Relaxed structures: monolayer Sb2Te3 on Pt3Sn(111)

The learned potential PET-MAD placed the sheet on the contact. DFT then relaxed the sheet and the contact's outer planes.

The sheet on a slab of the contact (Pt48Sb14Sn16Te21), relaxed in r2SCAN+rVV10:
99
Lattice="-2.1317 11.0764 0 -8.5266 -7.3843 0 0 0 31.3534" pbc="T T F"
Sn -4.796 -0.923 6.882
Sn -0.533 2.769 6.882
Sn -5.862 4.615 6.882
Sn -1.599 8.307 6.882
Pt -6.395 -5.538 7.105
Pt -4.263 -3.692 7.105
Pt -6.928 -2.769 7.105
Pt -2.132 -1.846 7.105
Pt -7.461 0 7.105
Pt 0 0 7.105
Pt -2.665 0.923 7.105
Pt -5.329 1.846 7.105
Pt -7.994 2.769 7.105
Pt -3.197 3.692 7.105
Pt -1.066 5.538 7.105
Pt -3.73 6.461 7.105
Sn -5.862 -4 9.31
Sn -1.599 -0.308 9.31
Sn -6.928 1.538 9.31
Sn -2.665 5.231 9.31
Pt -7.994 -5.846 9.417
Pt -8.527 -3.077 9.417
Pt -3.73 -2.154 9.417
Pt -6.395 -1.231 9.417
Pt -9.06 -0.308 9.417
Pt -4.263 0.615 9.417
Pt -9.592 2.461 9.417
Pt -2.132 2.461 9.417
Pt -4.796 3.385 9.417
Pt -7.461 4.308 9.417
Pt -5.329 6.154 9.417
Pt -3.198 8 9.417
Pt -7.461 -4.308 11.71
Pt -5.329 -2.461 11.71
Pt -3.198 -0.615 11.71
Pt -5.862 0.308 11.71
Pt -8.527 1.231 11.71
Pt -1.066 1.231 11.71
Pt -6.395 3.077 11.71
Pt -1.599 4 11.71
Pt -4.263 4.923 11.71
Pt -6.928 5.846 11.71
Pt -2.132 6.769 11.71
Pt -2.665 9.538 11.71
Sn -7.994 -1.538 11.76
Sn -3.73 2.154 11.76
Sn -9.06 4 11.76
Sn -4.796 7.692 11.76
Sn -9.022 -4.679 13.974
Sn -10.096 0.974 13.976
Sn -5.905 4.624 13.986
Pt -6.387 7.319 14.048
Pt -6.849 -2.698 14.072
Pt -2.227 -1.806 14.065
Sn -4.801 -0.902 14.063
Pt -7.533 0.046 14.065
Pt -2.607 0.959 14.059
Pt -5.327 1.761 14.06
Pt -3.343 3.779 14.086
Pt -1.072 5.347 14.104
Pt -3.557 6.527 14.137
Pt -6.409 -5.468 14.162
Pt -7.924 2.775 14.16
Pt -2.177 11.011 14.19
Te -8.108 -1.446 16.161
Te -3.473 2.229 16.193
Te -4.8 7.636 16.157
Te -6.762 -4.762 16.75
Te -7.053 2.71 16.739
Te -2.541 10.324 16.795
Te -4.802 -0.922 17.253
Sb -2.401 6.542 17.875
Sb -1.577 3.697 17.956
Sb -8.975 4 18.384
Sb -4.324 4.425 18.619
Sb -4.948 -3.388 18.815
Sb -2.524 0.204 18.8
Sb -6.893 0.469 18.822
Te -6.997 -2.262 20.487
Te -2.501 -2.157 20.489
Te -4.845 1.638 20.499
Te -0.489 1.589 20.709
Te -2.546 5.352 20.72
Te -9.061 1.561 20.762
Te -6.874 5.238 20.779
Sb -4.766 -0.947 22.442
Sb -6.861 -4.624 22.648
Sb -6.981 2.792 22.612
Sb -2.641 10.287 22.593
Sb -2.542 2.811 22.662
Sb -4.799 6.412 22.689
Sb -9.032 -0.714 22.787
Te -4.781 -3.266 24.301
Te -6.786 0.289 24.316
Te -2.735 0.301 24.262
Te -9.068 -3.425 24.363
Te -9.039 4.029 24.356
Te -4.775 4.073 24.361
Te -2.595 7.766 24.387

The sheet on a slab of the contact (Pt60Sb14Sn20Te21), relaxed in r2SCAN+rVV10:
115
Lattice="-2.1317 11.0764 0 -8.5266 -7.3843 0 0 0 33.7061" pbc="T T F"
Sn -7.994 -1.538 7.004
Sn -3.73 2.154 7.004
Sn -9.06 4 7.004
Sn -4.796 7.692 7.004
Pt -7.461 -4.308 7.262
Pt -5.329 -2.461 7.262
Pt -3.198 -0.615 7.262
Pt -5.862 0.308 7.262
Pt -8.527 1.231 7.262
Pt -1.066 1.231 7.262
Pt -6.395 3.077 7.262
Pt -1.599 4 7.262
Pt -4.263 4.923 7.262
Pt -6.928 5.846 7.262
Pt -2.132 6.769 7.262
Pt -2.665 9.538 7.262
Sn -4.796 -0.923 9.486
Sn -0.533 2.769 9.486
Sn -5.862 4.615 9.486
Sn -1.599 8.307 9.486
Pt -6.395 -5.538 9.564
Pt -4.263 -3.692 9.564
Pt -6.928 -2.769 9.564
Pt -2.132 -1.846 9.564
Pt -7.461 0 9.564
Pt 0 0 9.564
Pt -2.665 0.923 9.564
Pt -5.329 1.846 9.564
Pt -7.994 2.769 9.564
Pt -3.197 3.692 9.564
Pt -1.066 5.538 9.564
Pt -3.73 6.461 9.564
Sn -5.862 -4 11.834
Sn -1.599 -0.308 11.834
Sn -6.928 1.538 11.834
Sn -2.665 5.231 11.834
Pt -7.994 -5.846 11.875
Pt -8.527 -3.077 11.875
Pt -3.73 -2.154 11.875
Pt -6.395 -1.231 11.875
Pt -9.06 -0.308 11.875
Pt -4.263 0.615 11.875
Pt -9.592 2.461 11.875
Pt -2.132 2.461 11.875
Pt -4.796 3.385 11.875
Pt -7.461 4.308 11.875
Pt -5.329 6.154 11.875
Pt -3.198 8 11.875
Pt -7.461 -4.308 14.178
Pt -5.329 -2.461 14.178
Pt -3.198 -0.615 14.178
Pt -5.862 0.308 14.178
Pt -8.527 1.231 14.178
Pt -1.066 1.231 14.178
Pt -6.395 3.077 14.178
Pt -1.599 4 14.178
Pt -4.263 4.923 14.178
Pt -6.928 5.846 14.178
Pt -2.132 6.769 14.178
Pt -2.665 9.538 14.178
Sn -7.994 -1.538 14.258
Sn -3.73 2.154 14.258
Sn -9.06 4 14.258
Sn -4.796 7.692 14.258
Sn -9.019 -4.673 16.461
Pt -7.53 0.029 16.546
Sn -10.098 0.983 16.461
Sn -5.928 4.613 16.468
Pt -6.385 7.315 16.543
Pt -6.416 -5.471 16.628
Pt -6.848 -2.709 16.567
Pt -2.221 -1.808 16.572
Sn -4.797 -0.92 16.591
Pt -2.608 0.968 16.553
Pt -5.321 1.748 16.561
Pt -7.926 2.757 16.626
Pt -3.35 3.791 16.557
Pt -1.075 5.356 16.558
Pt -3.571 6.534 16.557
Pt -2.175 11.025 16.631
Te -8.284 -1.381 18.712
Te -3.407 2.334 18.713
Te -4.767 7.392 18.705
Te -6.793 -4.712 19.2
Te -7.045 2.726 19.189
Te -2.596 10.315 19.204
Te -4.782 -0.914 19.684
Sb -1.415 3.97 20.468
Sb -2.201 6.942 20.461
Sb -4.288 4.798 20.596
Sb -9.018 4.01 20.786
Sb -4.941 -3.383 21.289
Sb -2.539 0.19 21.289
Sb -6.84 0.474 21.283
Te -7.02 -2.242 22.918
Te -4.803 1.699 22.911
Te -4.622 8.886 22.911
Te -9.065 1.545 23.137
Te -0.504 1.588 23.114
Te -6.866 5.22 23.126
Te -2.623 5.251 23.172
Sb -4.765 -0.917 24.905
Sb -6.845 -4.633 25.046
Sb -6.969 2.758 25.034
Sb -2.638 10.248 25.04
Sb -9.082 -0.781 25.088
Sb -2.525 2.786 25.061
Sb -4.82 6.364 25.062
Te -4.814 -3.273 26.705
Te -2.71 0.237 26.71
Te -6.797 0.303 26.706
Te -9.043 -3.426 26.752
Te -9.034 4.015 26.771
Te -4.8 4.046 26.757
Te -2.593 7.732 26.76
